Relaxed structures from a DFT study of an O vacancy holding one H in amorphous In-Ga-Zn oxide (In:Ga:Zn = 5:1:6)

They can include metastable forms and reference structures, such as a clean host or a free molecule. Learned potentials proposed many of the starting structures, and made any amorphous part.

A periodic cell (Ga6HIn30O89Zn36, charge +1), relaxed in HSE06:
162
Lattice="12.7285 0 0 0 12.7285 0 0 0 12.7285" pbc="T T T"
O 8.178 3.013 0.022
O 7.339 12.593 0.009
In 4.864 5.009 0.303
O 0.107 5.44 0.331
O 5.278 7.127 0.28
Ga 12.471 7.292 0.294
O 11.693 2.399 0.421
Zn 11.259 4.329 0.436
O 8.273 5.891 0.376
In 7.05 10.448 0.467
Zn 3.962 1.26 0.911
Zn 9.211 7.436 0.996
O 12.05 10.072 1.038
O 2.769 5.577 1.084
O 3.396 8.961 1.208
O 2.083 1.125 1.307
O 9.021 10.493 1.336
In 10.744 11.704 1.438
O 9.726 0.846 1.473
Zn 1.262 11.993 1.472
O 5.779 1.36 1.703
In 8.217 4.337 1.825
Zn 5.208 8.338 1.847
O 0.482 7.706 1.953
In 7.759 0.646 2.086
O 10.27 4.104 2.104
O 5.99 4.58 2.141
O 12.36 0.144 2.298
In 1.045 5.525 2.287
O 6.357 9.806 2.293
In 11.24 2.107 2.493
Zn 1.903 8.982 2.453
O 9.994 7.933 2.699
Zn 11.746 8.975 2.761
O 0.302 3.354 2.878
Zn 8.841 9.6 3.028
O 1.513 10.822 3.029
O 7.859 2.615 3.051
In 1.792 1.946 3.233
In 5.711 2.736 3.342
O 3.63 2.863 3.462
O 8.078 5.733 3.532
O 5.187 7.237 3.458
Ga 6.236 5.761 3.614
O 10.661 10.857 3.628
O 12.128 6.073 3.703
O 7.818 12.134 3.663
O 4.653 12.215 3.895
Zn 12.601 11.857 3.987
In 10.072 6.21 4.072
O 1.858 5.48 4.195
In 6.304 10.777 4.215
O 10.467 1.412 4.338
O 2.276 8.35 4.287
In 2.989 11.201 4.418
Zn 9.186 2.901 4.5
Zn 9.526 12.446 4.48
O 1.634 0.333 4.564
Zn 0.67 7.269 4.673
Ga 4.006 7.936 4.682
O 8.151 9.512 4.819
In 12.708 4.375 4.86
O 5.39 4.76 4.934
O 12.366 8.973 4.856
O 4.58 9.669 4.932
In 3.272 4.249 4.956
O 10.665 4.298 5.125
O 6.024 1.85 5.168
O 1.42 2.929 5.386
Zn 4.936 0.388 5.591
In 10.492 9.858 5.592
O 10.03 7.526 5.805
O 12.244 11.549 5.892
Ga 1.659 1.259 6.175
O 8.376 3.432 6.155
O 3.955 6.931 6.217
Zn 8.181 8.142 6.191
O 6.017 11.556 6.301
O 9.569 11.721 6.354
O 0.406 6.067 6.516
In 0.73 9.987 6.477
O 2.633 11.069 6.546
Ga 7.014 2.361 6.586
O 3.451 1.111 6.796
Zn 10.165 3.619 6.908
Zn 4.588 10.358 6.895
O 3.202 4.317 7.02
In 5.413 5.403 6.98
Zn 2.259 7.082 7.089
In 11.248 0.195 7.186
O 7.265 6.584 7.162
In 11.445 7.081 7.342
H 4.353 8.026 7.343
O 0.495 0.995 7.544
O 11.404 9.245 7.515
In 7.743 11.561 7.47
O 5.87 3.375 7.615
O 7.576 0.937 7.662
Zn 4.005 2.678 7.813
Zn 1.481 4.787 7.833
O 1.451 8.649 7.769
O 7.881 9.444 7.753
O 10.45 1.985 7.909
O 4.757 8.732 7.9
O 10.338 5.292 7.976
Zn 3.145 12.312 8.129
Zn 6.536 7.996 8.273
Zn 8.42 5.559 8.418
O 0.276 3.746 8.858
O 2.161 6.32 8.942
O 11.041 11.838 8.949
O 4.564 11.297 9.033
In 8.728 1.811 9.123
Ga 11.279 10.046 9.201
O 8.11 3.794 9.39
O 2.603 0.787 9.528
In 0.848 1.886 9.469
In 4.128 5.607 9.495
O 11.921 6.938 9.492
O 4.127 3.422 9.604
Zn 6.126 3.416 9.657
In 11.523 4.863 9.658
In 1.285 8.12 9.805
Zn 8.04 9.614 9.784
O 7.613 11.558 9.799
Zn 4.691 9.477 9.896
O 6.418 8.504 10.116
O 8.593 6.495 10.209
O 9.902 9.31 10.208
O 0.08 9.837 10.203
O 6.548 1.55 10.399
Zn 10.269 7.41 10.546
In 5.653 12.294 10.528
Zn 11.337 12.62 10.687
O 9.706 1.144 10.785
O 3.174 8.839 10.849
Zn 3.538 2.325 11.042
O 0.312 0.633 11.062
Zn 2.238 12.532 11.157
O 10.527 4.381 11.336
In 8.438 4.638 11.337
O 6.278 5.021 11.286
Zn 8.691 12.26 11.321
O 1.683 2.969 11.425
O 3.414 5.674 11.403
In 6.913 7.134 11.625
O 4.104 0.492 11.78
O 1.05 7.935 11.945
O 5.4 10.615 11.871
O 10.401 11.529 11.999
Zn 0.368 9.979 12.113
Zn 1.883 4.694 12.186
Zn 9.98 9.624 12.307
In 6.41 1.931 12.428
Zn 3.596 10.269 12.44
Zn 9.888 1.947 12.521
In 3.105 7.436 12.496
O 10.787 7.701 12.461
O 8.065 8.688 12.481
O 1.886 11.211 12.5
Zn 0.697 1.825 12.655
O 4.585 2.989 12.661
